Relaxed structures: F-43m LiZnN(110) on F-43m CdSe(110)

3 cells of LiZnN(110) on 2 of CdSe(110), with [1-1-2] along [001]; the film is strained by +2.7% and +2.7% in the plane and −1.2% along its normal. The learned potential PET-MAD placed the film on the substrate, for up to three pairs of terminations. DFT then relaxed up to 6 Å on each side of the interface, with the rest of the substrate held and the rest of the film rigid, and the same atoms of each slab alone.

The strained slab of F-43m LiZnN(110) alone (39 Li, 39 N and 39 Zn atoms), relaxed in r2SCAN+rVV10:
117
Lattice="0 6.1109 0 -8.6421 0 0 0 0 34.56" pbc="T T F"
Li -2.354 1.111 6.883
Li -8.118 3.144 6.883
Li -5.239 5.178 6.885
N -4.565 1.151 7.215
N -1.683 3.188 7.215
N -7.445 5.224 7.215
Zn -6.552 0.908 7.35
Zn -0.792 4.982 7.35
Zn -3.672 2.945 7.35
Zn -3.827 0.118 8.77
N -1.664 0.107 8.768
N -7.425 2.145 8.769
Zn -0.947 2.155 8.772
Zn -6.709 4.191 8.772
N -4.544 4.181 8.768
Li -8.173 0.147 8.889
Li -5.292 2.184 8.89
Li -2.412 4.222 8.89
Zn -6.684 1.097 10.532
N -4.54 1.122 10.527
Li -2.365 1.101 10.494
Li -8.126 3.138 10.494
Zn -3.804 3.135 10.532
N -1.66 3.159 10.527
N -7.421 5.196 10.527
Li -5.245 5.175 10.493
Zn -0.923 5.172 10.532
Li -8.138 0.098 12.197
Zn -3.818 0.1 12.197
N -1.659 0.101 12.197
N -7.42 2.138 12.197
Li -5.258 2.135 12.197
Zn -0.937 2.136 12.197
Zn -6.698 4.173 12.197
N -4.539 4.175 12.197
Li -2.377 4.172 12.197
Zn -6.698 1.118 13.893
N -4.539 1.119 13.894
Li -2.377 1.117 13.894
Li -8.138 3.154 13.894
Zn -3.818 3.155 13.893
N -1.659 3.156 13.894
N -7.42 5.193 13.894
Li -5.258 5.191 13.894
Zn -0.937 5.192 13.893
Li -8.138 0.098 15.59
Zn -3.818 0.1 15.59
N -1.659 0.101 15.591
N -7.42 2.138 15.591
Li -5.258 2.135 15.59
Zn -0.937 2.136 15.59
Zn -6.698 4.173 15.59
N -4.539 4.175 15.591
Li -2.377 4.172 15.59
Zn -6.698 1.118 17.287
N -4.539 1.119 17.288
Li -2.377 1.117 17.287
Li -8.138 3.154 17.287
Zn -3.818 3.155 17.287
N -1.659 3.156 17.288
N -7.42 5.193 17.288
Li -5.258 5.191 17.287
Zn -0.937 5.192 17.287
Li -8.138 0.098 18.984
Zn -3.818 0.1 18.984
N -1.659 0.101 18.985
N -7.42 2.138 18.985
Li -5.258 2.135 18.984
Zn -0.937 2.136 18.984
Zn -6.698 4.173 18.984
N -4.539 4.175 18.985
Li -2.377 4.172 18.984
Zn -6.698 1.118 20.681
N -4.539 1.119 20.681
Li -2.377 1.117 20.681
Li -8.138 3.154 20.681
Zn -3.818 3.155 20.681
N -1.659 3.156 20.681
N -7.42 5.193 20.681
Li -5.258 5.191 20.681
Zn -0.937 5.192 20.681
Li -8.138 0.098 22.378
Zn -3.818 0.1 22.378
N -1.659 0.101 22.378
N -7.42 2.138 22.378
Li -5.258 2.135 22.378
Zn -0.937 2.136 22.378
Zn -6.698 4.173 22.378
N -4.539 4.175 22.378
Li -2.377 4.172 22.378
Zn -6.689 1.103 24.046
N -4.54 1.121 24.05
Zn -3.808 3.14 24.046
N -1.66 3.158 24.05
N -7.421 5.195 24.05
Zn -0.927 5.177 24.046
Li -2.373 1.111 24.074
Li -8.135 3.148 24.074
Li -5.254 5.185 24.074
Li -8.174 0.149 25.69
Li -5.294 2.186 25.69
Li -2.413 4.223 25.69
Zn -3.831 0.115 25.798
N -1.663 0.103 25.809
N -7.424 2.14 25.809
Zn -0.95 2.152 25.798
Zn -6.712 4.189 25.798
N -4.543 4.177 25.809
Zn -6.547 0.901 27.233
Zn -3.666 2.938 27.233
Zn -0.785 4.975 27.233
N -4.56 1.146 27.36
N -1.679 3.183 27.36
N -7.44 5.22 27.36
Li -2.36 1.084 27.677
Li -8.121 3.121 27.677
Li -5.241 5.158 27.677
